Relaxed surfaces of LiCoP (Pnma)

Miller indices refer to the conventional cell with roughly a = 6.2 Å, b = 3.6 Å, c = 6.7 Å. A slab's termination, or an adsorbate's site, needn't be the most stable one. Unless it was free, the lattice is the bulk crystal's, which may come from another functional.

A (101) slab (8 Co, 8 Li and 8 P atoms), relaxed in RPBE:
24
Lattice="3.6708 0 0 0 8.9851 0 0 0 21.6835" pbc="T T F"
Li 2.753 8.279 7.015
Li 0.918 3.871 7.132
P 0.918 6.318 7.143
Co 2.753 1.839 7.908
P 0.918 0.75 8.18
Co 2.753 5.838 8.226
Co 0.918 7.611 8.924
P 2.753 3.743 8.972
Co 0.918 2.635 9.497
Li 2.753 0.674 10.088
P 2.753 7.103 10.076
Li 0.918 5.275 10.153
Li 2.753 3.711 11.531
P 0.918 1.882 11.607
Li 0.918 8.311 11.596
Co 2.753 6.35 12.186
P 0.918 5.242 12.712
Co 2.753 1.374 12.76
Co 0.918 3.147 13.457
P 2.753 8.236 13.503
Co 0.918 7.146 13.776
P 2.753 2.667 14.54
Li 2.753 5.115 14.552
Li 0.918 0.706 14.669

A (101) slab with C added as an adsorbate (1 C, 16 Co, 16 Li and 16 P atoms), relaxed in RPBE with the first 24 atoms held:
49
Lattice="7.3416 0 0 0 8.9851 0 0 0 21.6835" pbc="T T F"
Li 2.753 8.279 5.765
Li 6.424 8.279 5.765
Li 0.918 3.871 5.882
Li 4.588 3.871 5.882
P 0.918 6.318 5.893
P 4.588 6.318 5.893
Co 2.753 1.839 6.658
Co 6.424 1.839 6.658
P 0.918 0.75 6.93
P 4.588 0.75 6.93
Co 2.753 5.838 6.976
Co 6.424 5.838 6.976
P 2.753 3.743 7.722
P 6.424 3.743 7.722
Co 0.918 7.611 7.674
Co 4.588 7.611 7.674
Co 0.918 2.635 8.247
Co 4.588 2.635 8.247
Li 2.753 0.674 8.838
Li 6.424 0.674 8.838
P 2.753 7.103 8.826
P 6.424 7.103 8.826
Li 0.918 5.275 8.903
Li 4.588 5.275 8.903
Li 2.753 3.726 10.284
Li 6.424 3.735 10.305
Li 0.79 8.281 10.336
Li 4.716 8.281 10.336
P 0.876 1.911 10.363
P 4.629 1.911 10.363
Co 2.753 6.355 10.877
Co 6.424 6.38 11.028
Co 2.753 1.438 11.454
P 0.913 5.231 11.468
P 4.593 5.231 11.468
Co 6.424 1.349 11.556
P 2.753 8.351 11.875
Co 0.909 3.15 12.235
Co 4.596 3.15 12.236
P 6.424 8.187 12.368
Co 1.054 7.108 12.631
Co 4.452 7.108 12.631
P 2.753 2.644 13.296
P 6.424 2.657 13.335
Li 6.424 5.12 13.323
Li 0.962 0.686 13.439
Li 4.544 0.686 13.439
Li 2.753 5.104 13.4
C 2.753 7.245 13.386

A (101) slab with C added as an adsorbate (1 C, 16 Co, 16 Li and 16 P atoms), relaxed in RPBE with the first 24 atoms held:
49
Lattice="7.3416 0 0 0 8.9851 0 0 0 21.6835" pbc="T T F"
Li 2.753 8.279 5.765
Li 6.424 8.279 5.765
Li 0.918 3.871 5.882
Li 4.588 3.871 5.882
P 0.918 6.318 5.893
P 4.588 6.318 5.893
Co 2.753 1.839 6.658
Co 6.424 1.839 6.658
P 0.918 0.75 6.93
P 4.588 0.75 6.93
Co 2.753 5.838 6.976
Co 6.424 5.838 6.976
P 2.753 3.743 7.722
P 6.424 3.743 7.722
Co 0.918 7.611 7.674
Co 4.588 7.611 7.674
Co 0.918 2.635 8.247
Co 4.588 2.635 8.247
Li 2.753 0.674 8.838
Li 6.424 0.674 8.838
P 2.753 7.103 8.826
P 6.424 7.103 8.826
Li 0.918 5.275 8.903
Li 4.588 5.275 8.903
P 0.908 1.883 10.339
Li 2.767 3.722 10.252
Li 6.411 3.721 10.326
Li 0.917 8.307 10.34
Li 4.586 8.323 10.347
P 4.584 1.903 10.353
Co 2.755 6.343 10.946
Co 6.423 6.352 10.944
Co 2.753 1.433 11.522
Co 6.414 1.376 11.489
P 0.91 5.24 11.489
P 4.596 5.237 11.46
Co 1.002 3.123 12.187
P 6.43 8.249 12.242
P 2.749 8.272 12.245
Co 4.538 3.133 12.267
Co 0.921 7.161 12.534
Co 4.585 7.16 12.512
C 2.66 2.624 12.993
P 6.485 2.679 13.228
Li 2.73 4.977 13.32
Li 6.393 5.126 13.339
Li 0.983 0.769 13.42
Li 4.58 0.721 13.495
P 3.589 2.925 14.435

A (101) slab with O added as an adsorbate (16 Co, 16 Li, 1 O and 16 P atoms), relaxed in RPBE with the first 24 atoms held:
49
Lattice="7.3416 0 0 0 8.9851 0 0 0 21.6835" pbc="T T F"
Li 2.753 8.279 5.765
Li 6.424 8.279 5.765
Li 0.918 3.871 5.882
Li 4.588 3.871 5.882
P 0.918 6.318 5.893
P 4.588 6.318 5.893
Co 2.753 1.839 6.658
Co 6.424 1.839 6.658
P 0.918 0.75 6.93
P 4.588 0.75 6.93
Co 2.753 5.838 6.976
Co 6.424 5.838 6.976
P 2.753 3.743 7.722
P 6.424 3.743 7.722
Co 0.918 7.611 7.674
Co 4.588 7.611 7.674
Co 0.918 2.635 8.247
Co 4.588 2.635 8.247
Li 2.753 0.674 8.838
Li 6.424 0.674 8.838
P 2.753 7.103 8.826
P 6.424 7.103 8.826
Li 0.918 5.275 8.903
Li 4.588 5.275 8.903
Li 2.753 3.718 10.299
Li 6.424 3.715 10.254
Li 0.933 8.312 10.346
Li 4.573 8.312 10.346
P 0.933 1.893 10.353
P 4.573 1.893 10.353
Co 6.424 6.34 10.939
Co 2.753 6.356 10.954
Co 2.753 1.356 11.518
Co 6.424 1.39 11.457
P 0.922 5.24 11.485
P 4.584 5.24 11.485
Co 0.913 3.128 12.231
Co 4.593 3.128 12.231
P 6.424 8.254 12.205
P 2.753 8.239 12.309
Co 0.907 7.16 12.532
Co 4.599 7.16 12.532
P 2.753 2.647 13.281
P 6.424 2.592 13.291
Li 2.753 5.107 13.314
Li 6.424 5.091 13.3
Li 0.722 0.701 13.794
Li 4.784 0.701 13.794
O 6.424 1.675 14.583

A (101) slab with O added as an adsorbate (16 Co, 16 Li, 1 O and 16 P atoms), relaxed in RPBE with the first 24 atoms held:
49
Lattice="7.3416 0 0 0 8.9851 0 0 0 21.6835" pbc="T T F"
Li 2.753 8.279 5.765
Li 6.424 8.279 5.765
Li 0.918 3.871 5.882
Li 4.588 3.871 5.882
P 0.918 6.318 5.893
P 4.588 6.318 5.893
Co 2.753 1.839 6.658
Co 6.424 1.839 6.658
P 0.918 0.75 6.93
P 4.588 0.75 6.93
Co 2.753 5.838 6.976
Co 6.424 5.838 6.976
P 2.753 3.743 7.722
P 6.424 3.743 7.722
Co 0.918 7.611 7.674
Co 4.588 7.611 7.674
Co 0.918 2.635 8.247
Co 4.588 2.635 8.247
Li 2.753 0.674 8.838
Li 6.424 0.674 8.838
P 2.753 7.103 8.826
P 6.424 7.103 8.826
Li 0.918 5.275 8.903
Li 4.588 5.275 8.903
Li 6.424 3.725 10.239
P 0.926 1.856 10.334
P 4.58 1.856 10.334
Li 2.753 3.736 10.268
Li 0.914 8.302 10.346
Li 4.592 8.302 10.346
Co 6.424 6.368 10.945
Co 2.753 6.395 10.96
Co 6.424 1.365 11.478
P 0.932 5.276 11.483
P 4.575 5.276 11.483
Co 2.753 1.428 11.594
Co 0.87 3.172 12.104
Co 4.636 3.172 12.104
P 6.424 8.241 12.268
P 2.753 8.282 12.307
Co 0.923 7.176 12.545
Co 4.583 7.176 12.545
P 2.753 2.996 13.12
P 6.424 2.691 13.236
Li 6.424 5.133 13.304
Li 0.887 0.751 13.404
Li 4.619 0.751 13.404
Li 2.753 5.428 13.915
O 2.753 3.582 14.564

A (101) slab (16 Co, 16 Li and 16 P atoms), relaxed in RPBE with the first 24 atoms held:
48
Lattice="7.3416 0 0 0 8.9851 0 0 0 21.6835" pbc="T T F"
Li 2.753 8.279 5.765
Li 6.424 8.279 5.765
Li 0.918 3.871 5.882
Li 4.588 3.871 5.882
P 0.918 6.318 5.893
P 4.588 6.318 5.893
Co 2.753 1.839 6.658
Co 6.424 1.839 6.658
P 0.918 0.75 6.93
P 4.588 0.75 6.93
Co 2.753 5.838 6.976
Co 6.424 5.838 6.976
P 2.753 3.743 7.722
P 6.424 3.743 7.722
Co 0.918 7.611 7.674
Co 4.588 7.611 7.674
Co 0.918 2.635 8.247
Co 4.588 2.635 8.247
Li 2.753 0.674 8.838
Li 6.424 0.674 8.838
P 2.753 7.103 8.826
P 6.424 7.103 8.826
Li 0.918 5.275 8.903
Li 4.588 5.275 8.903
Li 2.753 3.708 10.281
Li 6.424 3.709 10.281
Li 0.918 8.305 10.345
Li 4.588 8.305 10.345
P 0.918 1.875 10.358
P 4.589 1.875 10.358
Co 2.753 6.346 10.936
Co 6.424 6.346 10.936
Co 2.753 1.371 11.514
Co 6.424 1.369 11.515
P 0.918 5.238 11.464
P 4.589 5.238 11.464
Co 0.918 3.143 12.206
Co 4.588 3.143 12.206
P 2.753 8.23 12.251
P 6.424 8.23 12.253
Co 0.918 7.142 12.529
Co 4.588 7.142 12.529
P 2.753 2.668 13.29
P 6.424 2.667 13.289
Li 2.753 5.114 13.302
Li 6.424 5.115 13.302
Li 0.918 0.705 13.411
Li 4.588 0.705 13.411
